Relaxed crystal structures

Zn7CoSe8 (F-43m), relaxed in r2SCAN:
{"group": "F-43m", "cell": {"a": 11.312}, "sites": [["Co", "4a", 0, 0, 0], ["Zn", "4b", 0.5, 0.5, 0.5], ["Zn", "24g", -0.0002, 0.25, 0.25], ["Se", "16e", 0.375, 0.375, 0.375], ["Se", "16e", 0.8763, 0.8763, 0.8763]]}

Cu2ZnSe2 (P-4m2), relaxed in r2SCAN:
{"group": "P-4m2", "cell": {"a": 3.947, "c": 6.043}, "sites": [["Cu", "1a", 0, 0, 0], ["Cu", "1b", 0.5, 0.5, 0], ["Zn", "1c", 0.5, 0.5, 0.5], ["Se", "2g", 0, 0.5, 0.2524]]}

ZnSc2Se4 (Fd-3m), relaxed in r2SCAN:
{"group": "Fd-3m", "origin": 2, "cell": {"a": 10.999}, "sites": [["Zn", "8a", 0.125, 0.125, 0.125], ["Sc", "16d", 0.5, 0.5, 0.5], ["Se", "32e", 0.2544, 0.2544, 0.2544]]}

ZnAl2Se4 (Fd-3m), relaxed in r2SCAN:
{"group": "Fd-3m", "origin": 2, "cell": {"a": 10.592}, "sites": [["Zn", "8a", 0.125, 0.125, 0.125], ["Al", "16d", 0.5, 0.5, 0.5], ["Se", "32e", 0.259, 0.259, 0.259]]}

Lu2ZnSe4 (Fd-3m), relaxed in r2SCAN:
{"group": "Fd-3m", "origin": 2, "cell": {"a": 11.283}, "sites": [["Zn", "8a", 0.125, 0.125, 0.125], ["Lu", "16d", 0.5, 0.5, 0.5], ["Se", "32e", 0.2525, 0.2525, 0.2525]]}

ZnSc2Se4 (Pnma), relaxed in r2SCAN:
{"group": "Pnma", "cell": {"a": 13.425, "b": 7.759, "c": 6.394}, "sites": [["Sc", "4a", 0, 0, 0], ["Sc", "4c", 0.2413, 0.25, 0.493], ["Zn", "4c", 0.4103, 0.25, 0.0929], ["Se", "4c", 0.0777, 0.25, 0.2484], ["Se", "4c", 0.411, 0.25, 0.7183], ["Se", "8d", 0.1687, 0.5005, 0.761]]}

Zn3CoSe4 (I-42m), relaxed in r2SCAN:
{"group": "I-42m", "cell": {"a": 5.646, "c": 11.274}, "sites": [["Co", "2a", 0, 0, 0], ["Zn", "2b", 0, 0, 0.5], ["Zn", "4d", 0, 0.5, 0.25], ["Se", "8i", 0.247, 0.247, 0.1238]]}

Zn3CoSe4 (P-4m2), relaxed in r2SCAN:
{"group": "P-4m2", "cell": {"a": 3.984, "c": 11.27}, "sites": [["Co", "1a", 0, 0, 0], ["Zn", "2f", 0.5, 0.5, 0.2472], ["Zn", "1d", 0, 0, 0.5], ["Se", "2g", 0, 0.5, 0.1202], ["Se", "2g", 0, 0.5, 0.6264]]}

Zn3CoSe4 (Pmc21), relaxed in r2SCAN:
{"group": "Pmc2_1", "cell": {"a": 3.979, "b": 13.781, "c": 6.544}, "sites": [["Co", "2a", 0, 0.0826, 0.002], ["Zn", "2a", 0, 0.5837, 0.0052], ["Zn", "2b", 0.5, 0.3313, 0.0049], ["Zn", "2b", 0.5, 0.8359, 0.0045], ["Se", "2a", 0, 0.0808, 0.3718], ["Se", "2a", 0, 0.5839, 0.3797], ["Se", "2b", 0.5, 0.3319, 0.3797], ["Se", "2b", 0.5, 0.8369, 0.3811]]}
